Relaxed crystal structures

LaTiS3 (Pnma), relaxed in r2SCAN:
{"group": "Pnma", "cell": {"a": 7.988, "b": 3.814, "c": 13.363}, "sites": [["La", "4c", 0.0811, 0.25, 0.1703], ["Ti", "4c", 0.3533, 0.25, 0.9495], ["S", "4c", 0.2014, 0.25, 0.789], ["S", "4c", 0.3347, 0.25, 0.5076], ["S", "4c", 0.4742, 0.25, 0.1131]]}

LaAlS3 (Pnma), relaxed in r2SCAN:
{"group": "Pnma", "cell": {"a": 7.957, "b": 3.823, "c": 13.188}, "sites": [["La", "4c", 0.0867, 0.25, 0.1691], ["Al", "4c", 0.3454, 0.25, 0.9449], ["S", "4c", 0.2012, 0.25, 0.7916], ["S", "4c", 0.3362, 0.25, 0.5061], ["S", "4c", 0.4783, 0.25, 0.1059]]}

AcAlS3 (Pnma), relaxed in r2SCAN:
{"group": "Pnma", "cell": {"a": 8.137, "b": 3.901, "c": 13.44}, "sites": [["Ac", "4c", 0.0831, 0.25, 0.168], ["Al", "4c", 0.349, 0.25, 0.945], ["S", "4c", 0.208, 0.25, 0.7938], ["S", "4c", 0.3302, 0.25, 0.5054], ["S", "4c", 0.4773, 0.25, 0.1031]]}

Th2S3 (Pnma), relaxed in r2SCAN:
{"group": "Pnma", "cell": {"a": 10.877, "b": 3.932, "c": 10.982}, "sites": [["Th", "4c", 0.9814, 0.25, 0.3164], ["Th", "4c", 0.3045, 0.25, 0.5142], ["S", "4c", 0.053, 0.25, 0.8763], ["S", "4c", 0.8757, 0.25, 0.5556], ["S", "4c", 0.2188, 0.25, 0.2021]]}

Al3BC (Pnma), relaxed in HSEsol:
{"group": "Pnma", "cell": {"a": 11.448, "b": 3.47, "c": 5.995}, "sites": [["Al", "4c", 0.2283, 0.25, 0.2529], ["Al", "4c", 0.0737, 0.25, 0.5993], ["Al", "4c", 0.4209, 0.25, 0.566], ["B", "4c", 0.0141, 0.25, 0.249], ["C", "4c", 0.2476, 0.25, 0.5868]]}

Al2SiB2 (Pnma), relaxed in r2SCAN:
{"group": "Pnma", "cell": {"a": 11.917, "b": 3.477, "c": 5.997}, "sites": [["Si", "4c", 0.2167, 0.25, 0.2568], ["Al", "4c", 0.0683, 0.25, 0.6064], ["Al", "4c", 0.4213, 0.25, 0.5562], ["B", "4c", 0.0211, 0.25, 0.2485], ["B", "4c", 0.246, 0.25, 0.5932]]}

BeSi2B2 (Pnma), relaxed in r2SCAN:
{"group": "Pnma", "cell": {"a": 11.005, "b": 3.343, "c": 5.782}, "sites": [["Si", "4c", 0.2076, 0.25, 0.2333], ["Si", "4c", 0.0718, 0.25, 0.6123], ["Be", "4c", 0.4306, 0.25, 0.5638], ["B", "4c", 0.0123, 0.25, 0.2544], ["B", "4c", 0.2493, 0.25, 0.5689]]}

Al3BC (P3m1), relaxed in r2SCAN:
{"group": "P3m1", "cell": {"a": 3.432, "c": 6.022}, "sites": [["Al", "1a", 0, 0, 0], ["Al", "1b", "1/3", "2/3", 0.7046], ["Al", "1c", "2/3", "1/3", 0.3465], ["C", "1b", "1/3", "2/3", 0.3719], ["B", "1c", "2/3", "1/3", 0.8685]]}

Al2SiB2 (P3m1), relaxed in r2SCAN:
{"group": "P3m1", "cell": {"a": 3.437, "c": 5.722}, "sites": [["Al", "1a", 0, 0, 0], ["Si", "1b", "1/3", "2/3", 0.6152], ["Al", "1c", "2/3", "1/3", 0.3172], ["B", "1b", "1/3", "2/3", 0.2078], ["B", "1c", "2/3", "1/3", 0.7074]]}
